Relaxed surfaces of Mn2Fe2Co (R3m)

Miller indices refer to the conventional cell with roughly a = 4.2 Å, c = 12.7 Å. A slab's termination, or an adsorbate's site, needn't be the most stable one. Unless it was free, the lattice is the bulk crystal's, which may come from another functional.

A (0001) slab (3 Co, 6 Fe and 6 Mn atoms, net moment 44.7 μB), relaxed in r2SCAN with the first 5 atoms held:
15
Lattice="4.1564 0 0 -2.0782 3.5995 0 0 0 25.9366" pbc="T T F"
Mn 0 2.4 11.382
Co 0 0 12.107
Fe 2.078 1.2 12.995
Fe 0 2.4 13.974
Mn 0 0 14.554
Mn 0 0 7.094
Co 2.078 1.2 8.025
Fe 0 2.4 8.707
Fe 0 0 9.666
Mn 2.078 1.2 10.364
Mn 2.078 1.2 15.572
Co 0 2.4 16.366
Fe 0 0 17.239
Fe 2.078 1.2 17.987
Mn 0 2.4 18.851

A (01-15) slab (5 Co, 10 Fe and 10 Mn atoms, net moment 74.7 μB), relaxed in r2SCAN with the first 5 atoms held:
25
Lattice="4.1564 0 0 2.0782 7.3477 0 0 0 22.8124" pbc="T T F"
Mn 4.156 2.867 11.297
Fe 4.156 0.008 11.41
Co 4.156 5.864 11.377
Fe 2.078 1.553 11.516
Mn 2.078 4.465 11.478
Mn 2.078 1.436 6.918
Mn 4.156 3.012 7.329
Fe 4.156 0.034 7.441
Co 2.078 4.401 7.367
Fe 4.156 5.772 7.41
Mn 2.078 0.084 9.338
Co 4.156 1.461 9.306
Fe 2.078 2.938 9.304
Mn 2.078 5.815 9.263
Fe 4.156 4.47 9.452
Mn 4.156 7.246 13.355
Mn 4.156 1.539 13.493
Co 2.078 2.953 13.456
Fe 4.156 4.414 13.566
Fe 2.078 5.921 13.649
Co 4.156 0.118 15.394
Fe 2.078 1.494 15.355
Mn 2.078 4.285 15.553
Fe 4.156 2.809 15.733
Mn 4.156 6.043 15.699

A (11-20) slab (5 Co, 10 Fe and 10 Mn atoms, net moment 74.7 μB), relaxed in r2SCAN:
25
Lattice="4.8741 0 0 1.3298 6.2661 0 0 0 22.5927" pbc="T T F"
Mn 6.134 6.189 6.935
Mn 4.468 2.617 7.084
Fe 1.945 3.744 7.114
Co 3.951 5.049 7.313
Fe 2.214 1.239 7.371
Fe 3.684 0.665 9.171
Co 0.861 1.888 9.225
Mn 3.022 3.076 9.236
Fe 5.338 4.383 9.196
Mn 2.694 5.689 9.223
Fe 2.229 1.261 11.296
Mn 4.528 2.565 11.296
Fe 1.891 3.845 11.296
Co 3.957 5.003 11.296
Mn 6.07 6.224 11.296
Fe 3.684 0.665 13.422
Co 0.861 1.888 13.368
Mn 3.022 3.076 13.356
Fe 5.338 4.383 13.397
Mn 2.694 5.689 13.37
Fe 2.214 1.239 15.222
Co 3.951 5.049 15.28
Mn 4.468 2.617 15.509
Fe 1.945 3.744 15.478
Mn 6.134 6.189 15.658

A (01-12) slab (4 Co, 8 Fe and 8 Mn atoms, net moment 59.6 μB), relaxed in r2SCAN with the first 8 atoms held:
20
Lattice="4.1564 0 0 0 4.8741 0 0 0 26.0534" pbc="T T F"
Fe 0 3.557 10.836
Co 2.078 2.193 11.443
Mn 0 0.971 12.13
Mn 2.078 4.323 12.647
Fe 0 3.227 13.406
Fe 2.078 1.785 13.969
Co 0 0.421 14.576
Mn 2.078 4.073 15.263
Fe 0 2.043 7.217
Fe 2.078 0.321 7.864
Co 0 4.015 8.421
Mn 2.078 2.722 8.845
Mn 0 1.272 9.532
Fe 2.078 0.094 10.273
Mn 0 2.539 15.824
Fe 2.078 1.386 16.648
Fe 0 4.86 17.167
Co 2.078 3.506 17.559
Mn 0 2.458 18.483
Mn 2.078 0.523 19.017

A (10-11) slab (3 Co, 6 Fe and 6 Mn atoms, net moment 45.4 μB), relaxed in r2SCAN with the first 5 atoms held:
15
Lattice="4.1564 0 0 -2.0782 4.4089 0 0 0 23.9554" pbc="T T F"
Fe 2.078 3.442 10.604
Mn 2.078 0.859 11.334
Co 0 2.914 12
Fe 0 0.627 12.646
Mn 2.078 2.543 13.352
Fe 0 2.558 7.397
Mn 2.078 4.372 7.697
Co 2.078 1.978 8.519
Fe 0 4.054 9.185
Mn 0 1.54 9.873
Fe 2.078 0.036 14.119
Mn 0 1.846 14.786
Co 2.078 3.882 15.421
Fe 2.078 1.654 16.106
Mn 0 3.469 16.821

A (20-25) slab (8 Co, 16 Fe and 16 Mn atoms, net moment 120.7 μB), relaxed in r2SCAN with the first 20 atoms held:
40
Lattice="4.1564 0 0 -2.0782 10.3915 0 0 0 24.7218" pbc="T T F"
Fe 2.078 6.352 10.079
Mn 0 8.392 10.106
Fe 0 0.01 10.154
Mn 2.078 1.976 10.234
Co 0 4.135 10.177
Fe 0 2.195 11.549
Mn 2.078 4.236 11.575
Fe 0 6.245 11.624
Co 0 10.37 11.647
Mn 2.078 8.211 11.704
Mn 0 0.079 13.045
Fe 0 8.43 13.018
Fe 2.078 2.089 13.093
Co 2.078 6.213 13.116
Mn 0 4.054 13.173
Fe 2.078 4.273 14.488
Mn 0 6.314 14.514
Co 0 2.056 14.586
Fe 2.078 8.323 14.563
Mn 0 10.289 14.643
Mn 2.078 6.262 7.075
Mn 2.078 10.35 7.051
Fe 0 4.078 7.176
Co 2.078 2.207 7.395
Fe 0 8.371 7.404
Fe 2.078 0.141 8.56
Co 2.078 8.31 8.629
Mn 0 2.105 8.667
Fe 2.078 4.177 8.711
Mn 0 6.091 8.712
Fe 0 0.153 16.047
Mn 2.078 2.152 15.994
Fe 0 4.172 16.043
Mn 2.078 6.166 16.094
Co 0 8.265 16.106
Co 2.078 4.19 17.336
Fe 0 10.317 17.347
Fe 0 6.291 17.442
Mn 2.078 8.389 17.561
Mn 0 2.095 17.733

A (10-14) slab (5 Co, 10 Fe and 10 Mn atoms, net moment 74.9 μB), relaxed in r2SCAN with the first 9 atoms held:
25
Lattice="4.1564 0 0 0 6.4056 0 0 0 25.649" pbc="T T F"
Fe 0 3.129 10.753
Co 2.078 0.994 11.357
Mn 0 5.311 11.908
Fe 2.078 3.38 12.281
Mn 0 1.412 12.695
Fe 2.078 5.826 13.137
Co 0 3.69 13.741
Mn 2.078 1.602 14.292
Fe 0 6.077 14.665
Mn 0 6.172 6.981
Fe 2.078 4.488 7.725
Mn 0 2.409 7.843
Fe 2.078 0.405 8.376
Co 0 4.699 8.955
Mn 2.078 2.601 9.514
Fe 0 0.707 9.833
Mn 2.078 5.127 10.351
Mn 2.078 4.107 15.044
Fe 0 2.088 15.56
Co 2.078 6.344 16.164
Mn 0 4.374 16.579
Fe 2.078 2.34 17.021
Mn 0 0.411 17.589
Fe 2.078 4.702 17.912
Co 0 2.874 18.267

A (01-18) slab (8 Co, 16 Fe and 16 Mn atoms, net moment 119.6 μB), relaxed in r2SCAN with the first 16 atoms held:
40
Lattice="4.1564 0 0 0 10.4945 0 0 0 25.4267" pbc="T T F"
Fe 0 8.854 10.556
Mn 0 1.185 11.011
Fe 2.078 10.347 10.966
Mn 2.078 2.715 11.505
Co 0 4.105 11.683
Fe 2.078 5.562 12.011
Fe 0 7.055 12.421
Mn 2.078 8.387 12.466
Mn 0 9.917 12.961
Co 2.078 0.813 13.139
Fe 0 2.27 13.466
Fe 2.078 3.763 13.876
Mn 0 5.094 13.921
Mn 2.078 6.625 14.416
Co 0 8.015 14.594
Fe 2.078 9.472 14.921
Mn 0 1.929 7.2
Co 2.078 3.479 7.506
Fe 0 4.776 7.779
Mn 0 7.888 7.938
Fe 2.078 6.367 8.124
Mn 2.078 9.39 8.535
Co 0 0.158 8.919
Fe 2.078 1.575 9.085
Fe 0 3.098 9.492
Mn 2.078 4.48 9.613
Mn 0 6.056 9.996
Co 2.078 7.427 10.215
Mn 2.078 1.735 15.383
Fe 0 0.222 15.562
Mn 0 3.347 15.826
Co 2.078 4.781 16.058
Fe 0 6.241 16.416
Fe 2.078 7.778 16.516
Mn 2.078 0.043 17.403
Co 0 1.609 17.459
Mn 0 8.708 17.478
Fe 2.078 2.999 17.632
Fe 0 4.306 18.207
Mn 2.078 6.003 18.232

A (11-26) slab (7 Co, 14 Fe and 14 Mn atoms, net moment 105.7 μB), relaxed in r2SCAN with the first 13 atoms held:
35
Lattice="6.4056 0 0 -2.6969 6.6748 0 0 0 24.3422" pbc="T T F"
Co 4.029 5.51 10.287
Mn 1.941 3.372 10.515
Fe 0.009 1.298 10.909
Mn 1.751 5.884 11.264
Fe -0.241 3.785 11.593
Co 4.029 1.628 11.772
Mn -0.756 6.165 11.999
Fe 3.718 4.09 12.393
Mn 1.751 2.002 12.749
Fe 3.467 6.577 13.078
Co 1.332 4.42 13.256
Mn -0.756 2.283 13.484
Fe 3.718 0.208 13.878
Fe 5.078 1.923 7.248
Mn -1.417 4.458 7.429
Co 0.5 6.436 7.578
Fe 2.686 2.249 8.047
Mn 0.754 0.284 8.234
Fe 2.453 4.836 8.559
Co 0.3 2.712 8.782
Mn 4.698 0.576 9.147
Fe 0.015 5.177 9.479
Mn 4.446 3.117 9.715
Fe 2.436 0.977 10.099
Mn -0.949 4.799 14.175
Fe 3.453 2.645 14.647
Co 1.344 0.538 14.724
Mn 2.939 5.091 14.947
Fe 1.03 3.029 15.293
Mn 5.469 0.934 15.804
Fe 0.724 5.401 16.034
Co -1.349 3.477 16.125
Mn 2.826 1.181 16.602
Fe -1.593 5.766 16.614
Mn 2.758 3.876 17.182

A (10-17) slab (7 Co, 14 Fe and 14 Mn atoms, net moment 104.8 μB), relaxed in r2SCAN with the first 13 atoms held:
35
Lattice="4.1564 0 0 -2.0782 9.4095 0 0 0 25.351" pbc="T T F"
Fe 2.078 0.753 10.594
Mn 2.078 3.156 11.158
Mn 2.078 5.781 11.285
Co 2.078 8.25 11.719
Fe 0 1.383 12.009
Fe 0 3.966 12.217
Mn 0 6.369 12.781
Mn 0 8.994 12.908
Co 2.078 2.053 13.342
Fe 2.078 4.596 13.632
Fe 2.078 7.179 13.84
Mn 0 0.173 14.404
Mn 0 2.797 14.53
Fe 0 1.176 7.366
Fe 0 3.518 7.423
Mn 0 6.011 7.778
Mn 0 8.757 7.989
Co 2.078 1.868 8.46
Fe 2.078 4.376 8.789
Fe 2.078 6.918 8.973
Mn 2.078 9.32 9.538
Mn 0 2.549 9.723
Co 0 5.027 10.059
Fe 0 7.55 10.31
Co 0 5.255 15.035
Fe 0 7.839 15.313
Fe 2.078 1.005 15.477
Mn 2.078 3.447 15.915
Mn 2.078 6.048 16.156
Co 2.078 8.492 16.593
Fe 0 1.599 16.849
Fe 0 4.086 17.146
Mn 0 6.736 17.691
Mn 0 9.392 17.823
Co 2.078 2.458 17.924

A (10-10) slab (9 Co, 18 Fe and 18 Mn atoms, net moment 135.8 μB), relaxed in r2SCAN with the first 15 atoms held:
45
Lattice="4.1564 0 0 0 12.7274 0 0 0 23.8787" pbc="T T F"
Fe 2.078 2.559 10.74
Mn 2.078 5.188 10.74
Fe 2.078 7.78 10.74
Co 2.078 10.155 10.74
Mn 2.078 12.602 10.74
Co 0 1.671 11.939
Mn 0 4.117 11.939
Fe 0 6.801 11.939
Mn 0 9.43 11.939
Fe 0 12.022 11.939
Mn 2.078 0.946 13.139
Fe 2.078 3.537 13.139
Co 2.078 5.913 13.139
Mn 2.078 8.36 13.139
Fe 2.078 11.043 13.139
Mn 0 0.123 6.911
Mn 0 5.397 7.131
Fe 0 8.024 7.102
Fe 0 2.634 7.375
Co 0 10.415 7.459
Mn 2.078 4.143 8.233
Co 2.078 1.635 8.308
Mn 2.078 9.378 8.271
Fe 2.078 11.939 8.272
Fe 2.078 6.823 8.439
Mn 0 0.926 9.501
Fe 0 3.542 9.521
Co 0 5.957 9.544
Mn 0 8.421 9.524
Fe 0 11.052 9.627
Mn 0 5.141 14.302
Co 0 10.152 14.331
Mn 0 12.606 14.342
Fe 0 2.543 14.364
Fe 0 7.752 14.429
Co 2.078 1.747 15.489
Fe 2.078 6.79 15.464
Mn 2.078 4.218 15.631
Mn 2.078 9.431 15.557
Fe 2.078 12.063 15.62
Co 0 5.845 16.503
Fe 0 10.99 16.497
Fe 0 3.451 16.647
Mn 0 0.885 16.722
Mn 0 8.304 16.92

A (11-23) slab (6 Co, 12 Fe and 12 Mn atoms, net moment 90.4 μB), relaxed in r2SCAN with the first 12 atoms held:
30
Lattice="4.8741 0 0 1.7722 6.9775 0 0 0 25.0871" pbc="T T F"
Co 5.737 4.732 10.482
Fe 2.227 6.862 10.873
Fe 1.897 1.994 11.303
Mn 2.993 4.192 11.558
Mn 4.516 6.281 12.029
Co 3.965 1.469 12.348
Fe 5.329 3.598 12.739
Fe 1.897 5.708 13.169
Mn 1.221 0.928 13.425
Mn 2.744 3.017 13.896
Co 3.965 5.183 14.215
Fe 3.557 0.335 14.605
Fe 3.874 6.457 7.406
Fe 3.605 1.392 7.552
Mn 4.721 3.698 7.714
Mn 6.261 5.851 8.258
Co 0.845 1.054 8.642
Fe 2.18 3.105 9.073
Fe 3.631 5.239 9.405
Mn 2.991 0.458 9.717
Mn 4.498 2.582 10.137
Fe 5.002 2.402 15.128
Mn 1.233 4.653 15.307
Mn 2.724 6.783 15.741
Co 2.262 1.918 16.027
Fe 3.557 4.037 16.37
Fe 4.886 6.103 16.928
Mn 4.29 1.352 17.349
Mn 1.096 3.489 17.619
Co 2.289 5.632 17.703

A (12-35) slab (9 Co, 18 Fe and 18 Mn atoms, net moment 136.1 μB), relaxed in r2SCAN with the first 15 atoms held:
45
Lattice="4.8741 0 0 1.7722 10.853 0 0 0 24.0054" pbc="T T F"
Mn 2.993 9.062 10.74
Mn 2.744 0.348 10.844
Co 3.965 2.536 10.786
Fe 5.329 4.701 10.805
Fe 1.897 6.853 10.866
Mn 1.221 2.188 11.939
Mn 2.744 4.327 12.044
Co 3.965 6.515 11.986
Fe 5.329 8.68 12.005
Fe 1.897 10.833 12.066
Mn 1.221 6.168 13.139
Fe 3.557 1.807 13.205
Mn 2.744 8.307 13.244
Co 3.965 10.495 13.186
Fe 4.999 3.959 13.266
Mn 4.678 7.848 7.073
Mn 6.398 9.951 7.246
Fe 3.566 5.593 7.259
Co 0.749 1.425 7.376
Fe 2.033 3.622 7.409
Mn 3.065 1.101 8.175
Co 5.717 5.459 8.38
Mn 4.469 3.301 8.451
Fe 2.215 7.555 8.46
Fe 3.717 9.702 8.499
Fe 0.45 0.697 9.579
Fe 1.874 2.837 9.641
Mn 2.973 5.077 9.561
Mn 4.508 7.212 9.635
Co 5.762 9.379 9.577
Mn 6.111 10.164 14.347
Mn 0.989 1.457 14.416
Co 2.208 3.652 14.379
Fe 3.544 5.793 14.407
Fe 4.992 7.926 14.536
Co 2.212 7.595 15.536
Fe 3.582 9.747 15.51
Mn 4.326 3.208 15.633
Fe 3.191 0.99 15.748
Mn 5.759 5.453 15.688
Co 0.585 0.792 16.611
Fe 1.892 2.935 16.572
Fe 3.142 5.135 16.758
Mn 4.223 7.448 16.894
Mn 6.011 9.472 16.855
